Relaxed surfaces of NiGe4Cu11 (P21/m)

Miller indices refer to the conventional cell with roughly a = 10.6 Å, b = 4.2 Å, c = 9.1 Å, beta = 90.1°. A slab's termination, or an adsorbate's site, needn't be the most stable one. Unless it was free, the lattice is the bulk crystal's, which may come from another functional.

A (001) slab (22 Cu, 8 Ge and 2 Ni atoms), relaxed in RPBE with the first 16 atoms held:
32
Lattice="4.258 0 0 0 10.6102 0 0 0 22.0472" pbc="T T F"
Ge 1.065 4.074 5.922
Ge 1.065 9.189 5.949
Cu 1.065 1.317 6.01
Ni 1.065 6.637 6.051
Cu 3.194 2.712 6.639
Cu 3.194 10.569 6.649
Cu 3.194 5.31 6.658
Cu 3.194 7.936 6.673
Cu 1.065 0.013 8.211
Cu 1.065 2.662 8.175
Cu 1.065 5.312 8.195
Cu 1.065 7.923 8.231
Ge 3.194 1.401 8.974
Ge 3.194 6.549 9.006
Cu 3.194 9.287 9.035
Ni 3.194 3.969 9.1
Ge 1.065 3.974 10.532
Cu 1.065 1.319 10.57
Cu 1.065 6.626 10.603
Ge 1.065 9.277 10.623
Cu 3.194 0.015 11.324
Cu 3.194 2.624 11.337
Cu 3.194 5.307 11.347
Cu 3.194 7.942 11.337
Cu 1.065 0.026 12.929
Cu 1.065 2.634 12.904
Cu 1.065 5.309 12.924
Cu 1.065 7.926 12.945
Cu 3.194 3.963 13.546
Cu 3.194 9.29 13.53
Ge 3.194 1.332 13.648
Ge 3.194 6.614 13.635

A (001) slab (22 Cu, 8 Ge and 2 Ni atoms), relaxed in RPBE with the first 16 atoms held:
32
Lattice="4.258 0 0 0 10.6102 0 0 0 22.0472" pbc="T T F"
Ge 3.194 1.33 5.885
Ge 3.194 6.615 5.883
Cu 3.194 3.965 5.968
Cu 3.194 9.286 5.974
Cu 1.065 0.024 6.618
Cu 1.065 2.632 6.637
Cu 1.065 5.313 6.618
Cu 1.065 7.924 6.602
Cu 3.194 2.656 8.176
Cu 3.194 5.3 8.16
Cu 3.194 7.956 8.166
Cu 3.194 10.586 8.181
Ge 1.065 9.273 8.949
Cu 1.065 1.322 8.999
Ge 1.065 3.978 9.026
Cu 1.065 6.624 8.979
Ni 3.194 3.973 10.457
Cu 3.194 9.288 10.539
Ge 3.194 1.398 10.618
Ge 3.194 6.555 10.583
Cu 1.065 2.68 11.335
Cu 1.065 5.288 11.298
Cu 1.065 7.958 11.265
Cu 1.065 10.597 11.294
Cu 3.194 2.714 12.908
Cu 3.194 5.305 12.882
Cu 3.194 7.939 12.873
Cu 3.194 10.569 12.901
Ni 1.065 6.636 13.44
Cu 1.065 1.317 13.504
Ge 1.065 4.074 13.602
Ge 1.065 9.191 13.578

A (001) slab with H added as an adsorbate (44 Cu, 16 Ge, 1 H and 4 Ni atoms), relaxed in RPBE with the first 32 atoms held:
65
Lattice="8.5161 0 0 0 10.6102 0 0 0 22.0472" pbc="T T F"
Ge 3.194 1.33 5.885
Ge 7.452 1.33 5.885
Ge 3.194 6.615 5.883
Ge 7.452 6.615 5.883
Cu 3.194 3.965 5.968
Cu 7.452 3.965 5.968
Cu 3.194 9.286 5.974
Cu 7.452 9.286 5.974
Cu 1.065 0.024 6.618
Cu 5.323 0.024 6.618
Cu 1.065 2.632 6.637
Cu 5.323 2.632 6.637
Cu 1.065 5.313 6.618
Cu 5.323 5.313 6.618
Cu 1.065 7.924 6.602
Cu 5.323 7.924 6.602
Cu 3.194 2.656 8.176
Cu 7.452 2.656 8.176
Cu 3.194 5.3 8.16
Cu 7.452 5.3 8.16
Cu 3.194 7.956 8.166
Cu 7.452 7.956 8.166
Cu 3.194 10.586 8.181
Cu 7.452 10.586 8.181
Ge 1.065 9.273 8.949
Ge 5.323 9.273 8.949
Cu 1.065 1.322 8.999
Cu 5.323 1.322 8.999
Ge 1.065 3.978 9.026
Ge 5.323 3.978 9.026
Cu 1.065 6.624 8.979
Cu 5.323 6.624 8.979
Ni 7.446 3.972 10.45
Ni 3.201 4.003 10.468
Cu 7.449 9.268 10.531
Ge 3.195 1.391 10.624
Ge 7.453 1.394 10.616
Ge 7.456 6.548 10.608
Ge 3.196 6.551 10.583
Cu 3.198 9.25 10.552
Cu 1.069 2.674 11.301
Cu 5.318 2.675 11.311
Cu 1.072 5.284 11.291
Cu 5.324 5.289 11.308
Cu 1.075 7.95 11.26
Cu 5.32 7.946 11.277
Cu 1.066 10.593 11.262
Cu 5.321 10.591 11.269
Cu 3.197 2.705 12.904
Cu 7.446 2.702 12.896
Cu 7.484 5.31 12.905
Cu 7.484 7.927 12.891
Cu 3.197 10.566 12.892
Cu 7.445 10.569 12.884
Cu 3.221 5.275 12.953
Cu 3.224 7.974 12.964
Cu 1.064 1.314 13.479
Cu 5.325 1.314 13.483
Ni 1.123 6.63 13.476
Ni 5.375 6.629 13.453
Ge 1.05 9.235 13.54
Ge 1.049 4.02 13.568
Ge 5.358 4.048 13.588
Ge 5.358 9.209 13.56
H 2.693 6.618 13.977

A (001) slab with H added as an adsorbate (44 Cu, 16 Ge, 1 H and 4 Ni atoms), relaxed in RPBE with the first 32 atoms held:
65
Lattice="8.5161 0 0 0 10.6102 0 0 0 22.0472" pbc="T T F"
Ge 1.065 4.074 5.922
Ge 5.323 4.074 5.922
Ge 1.065 9.189 5.949
Ge 5.323 9.189 5.949
Cu 1.065 1.317 6.01
Cu 5.323 1.317 6.01
Ni 1.065 6.637 6.051
Ni 5.323 6.637 6.051
Cu 3.194 2.712 6.639
Cu 7.452 2.712 6.639
Cu 3.194 10.569 6.649
Cu 7.452 10.569 6.649
Cu 3.194 5.31 6.658
Cu 7.452 5.31 6.658
Cu 3.194 7.936 6.673
Cu 7.452 7.936 6.673
Cu 1.065 0.013 8.211
Cu 5.323 0.013 8.211
Cu 1.065 2.662 8.175
Cu 5.323 2.662 8.175
Cu 1.065 5.312 8.195
Cu 5.323 5.312 8.195
Cu 1.065 7.923 8.231
Cu 5.323 7.923 8.231
Ge 3.194 1.401 8.974
Ge 7.452 1.401 8.974
Ge 3.194 6.549 9.006
Ge 7.452 6.549 9.006
Cu 3.194 9.287 9.035
Cu 7.452 9.287 9.035
Ni 3.194 3.969 9.1
Ni 7.452 3.969 9.1
Ge 1.065 3.981 10.539
Ge 5.324 3.979 10.509
Cu 1.062 1.288 10.61
Cu 5.327 1.302 10.577
Cu 5.326 6.638 10.609
Cu 1.062 6.656 10.644
Ge 1.064 9.27 10.608
Ge 5.322 9.272 10.617
Cu 3.184 0 11.324
Cu 3.195 2.623 11.301
Cu 7.456 2.621 11.308
Cu 3.195 5.307 11.313
Cu 7.456 5.308 11.321
Cu 3.186 7.954 11.334
Cu 7.454 10.607 11.34
Cu 7.453 7.956 11.352
Cu 1.063 2.628 12.908
Cu 5.33 2.635 12.883
Cu 1.063 5.314 12.935
Cu 5.329 5.306 12.909
Cu 1.037 0.044 13.037
Cu 5.285 0.007 12.957
Cu 5.286 7.936 12.972
Cu 1.038 7.902 13.056
Cu 3.203 3.965 13.519
Cu 7.445 3.965 13.523
Ge 3.214 1.377 13.589
Ge 7.417 1.352 13.608
Ge 3.213 6.57 13.587
Ge 7.418 6.593 13.607
Cu 3.155 9.285 13.583
Cu 7.395 9.285 13.556
H 1.42 9.281 14.022

A (001) slab with H added as an adsorbate (44 Cu, 16 Ge, 1 H and 4 Ni atoms), relaxed in RPBE with the first 32 atoms held:
65
Lattice="8.5161 0 0 0 10.6102 0 0 0 22.0472" pbc="T T F"
Ge 3.194 1.33 5.885
Ge 7.452 1.33 5.885
Ge 3.194 6.615 5.883
Ge 7.452 6.615 5.883
Cu 3.194 3.965 5.968
Cu 7.452 3.965 5.968
Cu 3.194 9.286 5.974
Cu 7.452 9.286 5.974
Cu 1.065 0.024 6.618
Cu 5.323 0.024 6.618
Cu 1.065 2.632 6.637
Cu 5.323 2.632 6.637
Cu 1.065 5.313 6.618
Cu 5.323 5.313 6.618
Cu 1.065 7.924 6.602
Cu 5.323 7.924 6.602
Cu 3.194 2.656 8.176
Cu 7.452 2.656 8.176
Cu 3.194 5.3 8.16
Cu 7.452 5.3 8.16
Cu 3.194 7.956 8.166
Cu 7.452 7.956 8.166
Cu 3.194 10.586 8.181
Cu 7.452 10.586 8.181
Ge 1.065 9.273 8.949
Ge 5.323 9.273 8.949
Cu 1.065 1.322 8.999
Cu 5.323 1.322 8.999
Ge 1.065 3.978 9.026
Ge 5.323 3.978 9.026
Cu 1.065 6.624 8.979
Cu 5.323 6.624 8.979
Ni 3.186 3.939 10.479
Ni 7.457 3.972 10.452
Cu 7.455 9.313 10.535
Ge 3.19 1.406 10.608
Ge 7.449 1.407 10.63
Ge 3.193 6.565 10.593
Ge 7.451 6.56 10.57
Cu 3.189 9.336 10.564
Cu 1.067 7.966 11.235
Cu 5.322 7.964 11.227
Cu 1.065 0.005 11.31
Cu 5.313 0.002 11.292
Cu 1.06 2.676 11.348
Cu 5.317 2.68 11.328
Cu 1.069 5.29 11.271
Cu 5.32 5.291 11.261
Cu 7.417 2.712 12.932
Cu 3.193 5.302 12.88
Cu 7.459 5.32 12.871
Cu 7.459 7.94 12.857
Cu 3.192 7.956 12.867
Cu 7.414 10.579 12.924
Cu 3.17 2.727 12.986
Cu 3.166 10.553 13.003
Ni 1.067 6.639 13.412
Ni 5.324 6.639 13.404
Cu 1.008 1.326 13.518
Cu 5.281 1.326 13.538
Ge 5.343 9.155 13.535
Ge 1.036 4.1 13.582
Ge 5.348 4.123 13.566
Ge 1.037 9.178 13.551
H 3.538 1.343 13.97

A (001) slab with H added as an adsorbate (44 Cu, 16 Ge, 1 H and 4 Ni atoms), relaxed in RPBE with the first 32 atoms held:
65
Lattice="8.5161 0 0 0 10.6102 0 0 0 22.0472" pbc="T T F"
Ge 3.194 1.33 5.885
Ge 7.452 1.33 5.885
Ge 3.194 6.615 5.883
Ge 7.452 6.615 5.883
Cu 3.194 3.965 5.968
Cu 7.452 3.965 5.968
Cu 3.194 9.286 5.974
Cu 7.452 9.286 5.974
Cu 1.065 0.024 6.618
Cu 5.323 0.024 6.618
Cu 1.065 2.632 6.637
Cu 5.323 2.632 6.637
Cu 1.065 5.313 6.618
Cu 5.323 5.313 6.618
Cu 1.065 7.924 6.602
Cu 5.323 7.924 6.602
Cu 3.194 2.656 8.176
Cu 7.452 2.656 8.176
Cu 3.194 5.3 8.16
Cu 7.452 5.3 8.16
Cu 3.194 7.956 8.166
Cu 7.452 7.956 8.166
Cu 3.194 10.586 8.181
Cu 7.452 10.586 8.181
Ge 1.065 9.273 8.949
Ge 5.323 9.273 8.949
Cu 1.065 1.322 8.999
Cu 5.323 1.322 8.999
Ge 1.065 3.978 9.026
Ge 5.323 3.978 9.026
Cu 1.065 6.624 8.979
Cu 5.323 6.624 8.979
Ni 3.192 3.971 10.444
Ni 7.453 3.971 10.444
Cu 3.19 9.293 10.525
Cu 7.455 9.293 10.525
Ge 3.187 1.398 10.634
Ge 7.458 1.398 10.634
Ge 3.181 6.555 10.6
Ge 7.465 6.555 10.6
Cu 1.065 2.678 11.331
Cu 5.323 2.681 11.327
Cu 1.065 5.295 11.303
Cu 5.323 5.29 11.291
Cu 1.065 7.949 11.263
Cu 5.323 7.957 11.252
Cu 1.065 10.602 11.289
Cu 5.323 10.595 11.287
Cu 3.188 2.723 12.923
Cu 7.457 2.723 12.923
Cu 3.201 5.304 12.898
Cu 7.444 5.304 12.898
Cu 3.201 7.946 12.873
Cu 7.444 7.946 12.873
Cu 3.189 10.558 12.91
Cu 7.456 10.558 12.91
Ni 5.323 6.64 13.43
Cu 1.065 1.314 13.506
Cu 5.323 1.317 13.493
Ni 1.065 6.644 13.523
Ge 1.065 4.103 13.62
Ge 5.323 4.071 13.594
Ge 1.065 9.165 13.592
Ge 5.323 9.195 13.567
H 1.065 6.629 15.009

A (010) slab (44 Cu, 16 Ge and 4 Ni atoms), relaxed in RPBE:
64
Lattice="9.3286 0 0 0.0076 10.6102 0 0 0 20.5271" pbc="T T F"
Cu 1.55 1.332 7.045
Cu 8.576 2.662 7.047
Ge 1.586 3.99 7.019
Ge 6.23 4.074 6.956
Cu 8.586 5.316 7.049
Cu 1.551 6.629 7.024
Ge 6.205 9.19 6.971
Ge 1.546 9.277 6.969
Cu 6.22 1.313 7.052
Cu 3.949 2.686 7.061
Cu 3.936 5.314 7.057
Cu 3.902 7.936 7.082
Cu 8.579 7.949 7.054
Cu 3.916 10.609 7.082
Cu 8.575 10.605 7.053
Ni 6.297 6.642 7.221
Ge 7.799 1.329 9.128
Ge 3.147 1.41 9.14
Ge 3.124 6.55 9.146
Cu 0.753 2.677 9.215
Cu 5.465 2.692 9.199
Ni 3.019 3.972 9.224
Cu 7.75 3.984 9.186
Cu 0.749 5.296 9.205
Cu 5.412 5.258 9.218
Ge 7.734 6.629 9.196
Cu 0.775 7.986 9.198
Cu 5.388 7.986 9.234
Cu 3.065 9.296 9.204
Cu 7.74 9.278 9.198
Cu 0.78 10.572 9.208
Cu 5.443 10.573 9.213
Cu 3.893 0.037 11.314
Cu 8.557 0.038 11.319
Cu 1.596 1.333 11.329
Cu 6.271 1.314 11.323
Cu 3.948 2.624 11.293
Cu 8.561 2.624 11.329
Ge 1.603 3.982 11.331
Cu 8.588 5.315 11.322
Cu 3.924 5.352 11.309
Cu 1.586 6.626 11.341
Ni 6.318 6.639 11.303
Cu 3.872 7.918 11.328
Cu 8.584 7.933 11.312
Ge 6.212 4.06 11.382
Ge 6.189 9.201 11.387
Ge 1.537 9.281 11.4
Ni 3.039 3.968 13.306
Cu 5.42 0.002 13.445
Cu 5.434 2.674 13.445
Cu 0.761 0.006 13.474
Cu 0.757 2.661 13.474
Cu 7.786 3.981 13.503
Cu 0.75 5.294 13.478
Cu 5.4 5.296 13.47
Ge 7.75 6.62 13.508
Cu 0.76 7.948 13.48
Cu 5.387 7.924 13.466
Cu 3.116 9.298 13.476
Cu 7.786 9.278 13.482
Ge 7.79 1.334 13.559
Ge 3.131 1.42 13.556
Ge 3.107 6.536 13.571

A (010) slab with H added as an adsorbate (44 Cu, 16 Ge, 1 H and 4 Ni atoms), relaxed in RPBE with the first 32 atoms held:
65
Lattice="9.3286 0 0 0.0076 10.6102 0 0 0 20.5271" pbc="T T F"
Ge 6.23 4.074 5.706
Ge 6.205 9.19 5.721
Ge 1.546 9.277 5.719
Cu 1.55 1.332 5.795
Cu 6.22 1.313 5.802
Cu 3.949 2.686 5.811
Cu 8.576 2.662 5.797
Ge 1.586 3.99 5.769
Cu 3.936 5.314 5.807
Cu 8.586 5.316 5.799
Cu 1.551 6.629 5.774
Cu 3.902 7.936 5.832
Cu 8.579 7.949 5.804
Cu 3.916 10.609 5.832
Cu 8.575 10.605 5.803
Ni 6.297 6.642 5.971
Ge 7.799 1.329 7.878
Ge 3.147 1.41 7.89
Cu 5.465 2.692 7.949
Cu 7.75 3.984 7.936
Ge 3.124 6.55 7.896
Ge 7.734 6.629 7.946
Cu 0.775 7.986 7.948
Cu 7.74 9.278 7.948
Cu 0.753 2.677 7.965
Ni 3.019 3.972 7.974
Cu 0.749 5.296 7.955
Cu 5.412 5.258 7.968
Cu 5.388 7.986 7.984
Cu 3.065 9.296 7.954
Cu 0.78 10.572 7.958
Cu 5.443 10.573 7.963
Cu 3.911 0.042 10.046
Ge 1.615 3.978 10.026
Ni 6.33 6.631 10.042
Cu 8.566 0.04 10.06
Cu 6.284 1.333 10.062
Cu 1.598 1.352 10.107
Cu 3.941 2.639 10.06
Cu 8.589 2.631 10.095
Ge 6.224 4.069 10.117
Cu 3.915 5.341 10.078
Cu 8.612 5.309 10.087
Cu 1.59 6.605 10.116
Cu 3.884 7.913 10.063
Cu 8.6 7.931 10.053
Ge 6.212 9.196 10.121
Ge 1.558 9.285 10.141
Ni 2.962 3.966 12.113
Cu 0.788 0.008 12.22
Cu 5.462 0.004 12.175
Cu 5.409 2.674 12.189
Cu 7.732 3.98 12.239
Cu 5.378 5.3 12.214
Cu 0.792 7.948 12.225
Cu 5.427 7.929 12.203
Cu 3.156 9.301 12.215
Cu 7.816 9.278 12.221
Ge 7.8 1.331 12.313
Ge 3.167 1.375 12.296
Cu 0.721 2.646 12.297
Cu 0.717 5.313 12.297
Ge 3.135 6.587 12.315
Ge 7.765 6.623 12.254
H 1.592 3.982 13.069

A (010) slab with H added as an adsorbate (44 Cu, 16 Ge, 1 H and 4 Ni atoms), relaxed in RPBE with the first 32 atoms held:
65
Lattice="9.3286 0 0 0.0076 10.6102 0 0 0 20.5271" pbc="T T F"
Ge 6.23 4.074 5.706
Ge 6.205 9.19 5.721
Ge 1.546 9.277 5.719
Cu 1.55 1.332 5.795
Cu 6.22 1.313 5.802
Cu 3.949 2.686 5.811
Cu 8.576 2.662 5.797
Ge 1.586 3.99 5.769
Cu 3.936 5.314 5.807
Cu 8.586 5.316 5.799
Cu 1.551 6.629 5.774
Cu 3.902 7.936 5.832
Cu 8.579 7.949 5.804
Cu 3.916 10.609 5.832
Cu 8.575 10.605 5.803
Ni 6.297 6.642 5.971
Ge 7.799 1.329 7.878
Ge 3.147 1.41 7.89
Cu 5.465 2.692 7.949
Cu 7.75 3.984 7.936
Ge 3.124 6.55 7.896
Ge 7.734 6.629 7.946
Cu 0.775 7.986 7.948
Cu 7.74 9.278 7.948
Cu 0.753 2.677 7.965
Ni 3.019 3.972 7.974
Cu 0.749 5.296 7.955
Cu 5.412 5.258 7.968
Cu 5.388 7.986 7.984
Cu 3.065 9.296 7.954
Cu 0.78 10.572 7.958
Cu 5.443 10.573 7.963
Cu 3.906 0.029 10.047
Cu 8.544 0.044 10.06
Cu 1.604 1.317 10.054
Cu 6.276 1.35 10.093
Cu 3.966 2.618 10.051
Cu 8.598 2.628 10.075
Ge 1.675 3.977 10.111
Ge 6.24 4.059 10.091
Cu 8.621 5.312 10.069
Cu 3.938 5.36 10.067
Cu 1.592 6.641 10.064
Ni 6.317 6.599 10.086
Cu 3.883 7.925 10.064
Cu 8.574 7.927 10.052
Ge 6.207 9.198 10.131
Ge 1.54 9.285 10.13
Cu 0.757 0.008 12.211
Cu 5.416 0.001 12.186
Cu 0.83 2.665 12.211
Ni 3.165 3.971 12.169
Cu 7.867 3.981 12.225
Cu 0.824 5.293 12.213
Cu 0.754 7.95 12.214
Cu 5.389 7.933 12.209
Cu 3.107 9.293 12.223
Cu 7.781 9.284 12.226
Ge 7.825 1.339 12.311
Ge 3.132 1.367 12.278
Cu 5.483 2.646 12.252
Cu 5.45 5.319 12.261
Ge 3.105 6.593 12.298
Ge 7.793 6.621 12.257
H 4.637 3.979 13.019

A (010) slab with H added as an adsorbate (44 Cu, 16 Ge, 1 H and 4 Ni atoms), relaxed in RPBE with the first 32 atoms held:
65
Lattice="9.3286 0 0 0.0076 10.6102 0 0 0 20.5271" pbc="T T F"
Ge 6.23 4.074 5.706
Ge 6.205 9.19 5.721
Ge 1.546 9.277 5.719
Cu 1.55 1.332 5.795
Cu 6.22 1.313 5.802
Cu 3.949 2.686 5.811
Cu 8.576 2.662 5.797
Ge 1.586 3.99 5.769
Cu 3.936 5.314 5.807
Cu 8.586 5.316 5.799
Cu 1.551 6.629 5.774
Cu 3.902 7.936 5.832
Cu 8.579 7.949 5.804
Cu 3.916 10.609 5.832
Cu 8.575 10.605 5.803
Ni 6.297 6.642 5.971
Ge 7.799 1.329 7.878
Ge 3.147 1.41 7.89
Cu 5.465 2.692 7.949
Cu 7.75 3.984 7.936
Ge 3.124 6.55 7.896
Ge 7.734 6.629 7.946
Cu 0.775 7.986 7.948
Cu 7.74 9.278 7.948
Cu 0.753 2.677 7.965
Ni 3.019 3.972 7.974
Cu 0.749 5.296 7.955
Cu 5.412 5.258 7.968
Cu 5.388 7.986 7.984
Cu 3.065 9.296 7.954
Cu 0.78 10.572 7.958
Cu 5.443 10.573 7.963
Cu 3.964 2.613 10.027
Cu 3.935 5.367 10.045
Ni 6.328 6.647 10.047
Cu 3.875 0.016 10.084
Cu 8.585 0.033 10.095
Cu 1.592 1.312 10.123
Cu 6.282 1.293 10.066
Cu 8.567 2.627 10.069
Ge 1.624 3.979 10.075
Ge 6.23 4.065 10.115
Cu 8.601 5.315 10.062
Cu 1.584 6.65 10.132
Cu 3.853 7.94 10.101
Cu 8.608 7.94 10.086
Ge 6.196 9.192 10.119
Ge 1.543 9.287 10.051
Ni 3.074 3.966 12.042
Cu 5.378 0.004 12.191
Cu 0.782 2.655 12.222
Cu 5.479 2.672 12.174
Cu 7.816 3.983 12.241
Cu 0.778 5.301 12.226
Cu 5.439 5.292 12.204
Cu 5.351 7.921 12.211
Cu 7.71 9.28 12.213
Ge 7.803 1.338 12.312
Ge 3.175 1.464 12.302
Ge 3.142 6.487 12.318
Ge 7.769 6.62 12.252
Cu 0.731 7.961 12.298
Cu 3.067 9.302 12.286
Cu 0.734 10.602 12.297
H 1.505 9.282 13.131
